Relaxed surfaces of MoW3N6 (P63/mcm)

Miller indices refer to the conventional cell with roughly a = 5.0 Å, c = 9.9 Å. A slab's termination, or an adsorbate's site, needn't be the most stable one. Unless it was free, the lattice is the bulk crystal's, which may come from another functional.

A (0001) slab with MoN2 beyond the crystal's formula (Mo3N14W6), relaxed in PBEsol:
23
Lattice="4.9691 0 0 -2.4846 4.3034 0 0 0 27.122" pbc="T T F"
N 0.001 0.002 7.025
Mo 0.001 0.002 8.671
N 3.322 0.001 9.801
N 0.824 1.428 9.801
N -1.661 2.877 9.801
W 1.688 0.001 11.067
W -0.843 1.462 11.067
W 1.641 2.843 11.067
N 3.351 0.001 12.328
N 0.809 1.402 12.328
N -1.675 2.902 12.328
Mo 0 0 13.561
N 4.159 1.401 14.794
N 1.675 2.901 14.794
N -0.866 4.303 14.794
W 0.843 1.461 16.055
W 3.328 2.841 16.055
W 0.797 4.303 16.055
N 4.145 1.426 17.321
N 1.66 2.875 17.321
N -0.838 4.303 17.321
Mo 2.484 4.302 18.451
N 2.484 4.302 20.097

A (0001) slab with N4 beyond the crystal's formula (Mo4N28W12), relaxed in PBEsol:
44
Lattice="4.9691 0 0 0 8.6068 0 0 0 27.122" pbc="T T F"
N 4.776 8.603 6.741
N 0.968 8.604 6.942
Mo 4.967 -0.001 8.839
N 4.142 1.425 9.756
N 4.142 7.182 9.756
N 1.65 0 9.858
N 1.666 2.852 9.908
N 4.141 4.303 9.895
N 1.665 5.754 9.908
W 3.332 2.851 11.031
W 0.817 4.303 10.996
W 3.332 5.756 11.031
W 3.281 0 11.102
W 0.865 1.468 11.112
W 0.865 7.139 11.113
N 4.158 1.405 12.321
N 1.695 2.9 12.348
N 4.13 4.303 12.327
N 1.695 5.707 12.348
N 4.158 7.201 12.321
N 1.612 0 12.364
Mo 2.517 4.303 13.488
Mo 4.937 0 13.634
N 3.324 0 14.795
N 0.79 1.403 14.774
N 3.296 2.898 14.801
N 0.872 4.303 14.757
N 3.296 5.709 14.801
N 0.79 7.204 14.774
W 1.62 2.836 16.01
W 4.172 4.304 16.02
W 1.619 5.771 16.009
W 1.668 0 16.126
W 4.121 1.452 16.091
W 4.121 7.155 16.091
N 3.312 0 17.227
N 0.819 1.451 17.214
N 0.819 7.156 17.214
N 0.835 4.304 17.264
N 3.312 2.879 17.366
N 3.312 5.729 17.366
Mo 2.486 4.304 18.283
N 1.517 4.306 20.18
N 2.678 4.307 20.381

A (0001) slab with N2 beyond the crystal's formula (Mo4N26W12), relaxed in PBEsol:
42
Lattice="4.9691 0 0 0 8.6068 0 0 0 27.122" pbc="T T F"
N 0.016 0 7.033
Mo 0.009 0 8.681
N 1.638 0 9.831
N 4.157 1.415 9.813
N 4.157 7.191 9.813
N 1.692 2.864 9.93
N 4.152 4.303 9.918
N 1.692 5.742 9.93
W 3.335 2.837 11.042
W 0.809 4.303 11
W 3.335 5.77 11.042
W 3.274 0 11.086
W 0.854 1.467 11.092
W 0.854 7.14 11.092
N 1.614 0 12.337
N 4.157 1.401 12.322
N 4.109 4.303 12.336
N 4.157 7.205 12.322
N 1.688 2.903 12.353
N 1.688 5.703 12.353
Mo 2.505 4.304 13.506
Mo 4.949 0 13.616
N 3.344 0 14.786
N 0.797 1.4 14.769
N 3.297 2.902 14.8
N 0.87 4.304 14.785
N 3.297 5.705 14.8
N 0.797 7.207 14.769
W 1.631 2.836 16.03
W 4.179 4.304 16.036
W 1.631 5.771 16.03
W 1.676 0 16.122
W 4.118 1.467 16.08
W 4.119 7.141 16.08
N 3.302 0 17.204
N 0.792 1.439 17.192
N 0.792 7.168 17.192
N 3.297 2.889 17.309
N 0.846 4.304 17.291
N 3.297 5.719 17.309
Mo 2.476 4.304 18.441
N 2.468 4.303 20.089
